Relaxed structures from a DFT study of these cases:
- an inhibitor layer of aniline (bound by aniline → C6H6N* + ½ H2) on bare Co(0001)
- a full inhibitor layer of aniline (bound by aniline → C6H6N* + ½ H2) on bare Co(0001)

They can include metastable forms and reference structures, such as a clean host or a free molecule. Learned potentials proposed many of the starting structures, and made any amorphous part.

A slab (C12Co112H12N2, net moment 199.5 μB), relaxed in r2SCAN+rVV10 with the first 56 atoms held:
138
Lattice="13.0347 0 0 -6.5174 11.2884 0 0 0 25" pbc="T T F"
Co 3.724 0.537 6
Co 10.242 0.537 6
Co -0.466 1.344 6
Co 6.052 1.344 6
Co 1.862 2.15 6
Co 8.38 2.15 6
Co 4.19 2.957 6
Co 10.707 2.957 6
Co 0 3.763 6
Co 6.517 3.763 6
Co 2.328 4.569 6
Co 8.845 4.569 6
Co -1.862 5.375 6
Co 4.655 5.375 6
Co 0.465 6.182 6
Co 6.983 6.182 6
Co -3.724 6.988 6
Co 2.793 6.988 6
Co -1.397 7.794 6
Co 5.121 7.794 6
Co 0.931 8.601 6
Co 7.448 8.601 6
Co -3.259 9.407 6
Co 3.259 9.407 6
Co -0.931 10.213 6
Co 5.586 10.213 6
Co -5.121 11.02 6
Co 1.397 11.02 6
Co 5.121 0.269 8.001
Co 11.638 0.269 8.001
Co 0.931 1.075 8.001
Co 7.448 1.075 8.001
Co 3.259 1.881 8.001
Co 9.776 1.881 8.001
Co -0.931 2.688 8.001
Co 5.586 2.688 8.001
Co 1.397 3.494 8.001
Co 7.914 3.494 8.001
Co 3.724 4.3 8.001
Co 10.242 4.3 8.001
Co -0.465 5.107 8.001
Co 6.052 5.107 8.001
Co 1.862 5.913 8.001
Co 8.38 5.913 8.001
Co -2.328 6.719 8.001
Co 4.19 6.719 8.001
Co 0 7.526 8.001
Co 6.517 7.526 8.001
Co -4.19 8.332 8.001
Co 2.328 8.332 8.001
Co -1.862 9.138 8.001
Co 4.655 9.138 8.001
Co 0.466 9.945 8.001
Co 6.983 9.945 8.001
Co -3.724 10.751 8.001
Co 2.793 10.751 8.001
Co 10.259 0.551 10.049
Co 0.02 3.781 10.033
Co 2.346 4.578 10.042
Co 4.674 5.382 10.05
Co -1.388 7.793 10.046
Co 5.114 7.796 10.037
Co -3.252 9.416 10.02
Co 3.253 9.419 10.044
Co 3.739 0.531 10.098
Co 6.052 1.334 10.128
Co -0.448 1.355 10.062
Co 1.869 2.132 10.081
Co 8.384 2.137 10.058
Co 4.199 2.942 10.056
Co 10.708 2.982 10.061
Co 6.513 3.757 10.061
Co 8.875 4.595 10.089
Co -1.852 5.377 10.074
Co 0.483 6.199 10.054
Co 7.009 6.182 10.055
Co -3.726 6.996 10.071
Co 2.798 6.997 10.06
Co 0.933 8.61 10.051
Co 7.44 8.63 10.055
Co -0.926 10.235 10.064
Co 5.596 10.212 10.07
Co -5.146 11.038 10.126
Co 1.403 11.039 10.056
Co -0.894 2.725 11.929
Co 7.953 3.506 11.927
Co 6.479 7.53 11.927
Co -4.205 8.35 11.937
Co -1.846 9.12 11.939
Co 11.655 0.265 11.963
Co 3.313 1.892 12.036
Co 9.819 1.877 11.978
Co 1.432 3.518 11.954
Co 3.744 4.297 11.95
Co -0.416 5.124 11.961
Co 6.045 5.135 11.986
Co 1.882 5.924 11.985
Co -2.316 6.716 11.982
Co 4.182 6.724 11.978
Co 0.008 7.529 11.986
Co 2.318 8.339 11.983
Co 4.618 9.128 11.963
Co 0.466 9.949 11.969
Co -3.745 10.683 11.968
Co 2.781 10.755 11.963
Co 0.901 1.136 12.142
Co 7.428 1.068 12.102
Co 5.622 2.694 12.061
Co 10.312 4.312 12.119
Co 8.367 5.965 12.093
Co 6.931 9.89 12.145
Co 5.118 0.232 12.167
N 4.046 0.915 13.74
N 6.787 2.216 13.661
C 9.143 2.996 13.926
C 7.731 3.251 13.907
C 7.315 4.626 13.912
C 2.778 0.362 13.952
C -3.884 10.232 14.019
C 1.614 1.208 14.142
H 9.46 1.954 14.085
H 6.249 4.822 14.097
C 8.252 5.69 14.144
C -5.208 9.658 14.128
C 0.326 0.632 14.208
C 10.096 4.045 14.168
C 9.648 5.394 14.178
C 6.679 10.486 14.187
H 4.24 1.737 14.307
H -3.021 9.653 14.335
H 6.529 1.658 14.472
H 1.774 2.23 14.47
H -2.696 6.17 14.494
H 7.744 8.638 14.483
H -0.502 1.235 14.564
H -1.955 3.802 14.551
H 7.891 6.619 14.566
H 5.747 10.072 14.553
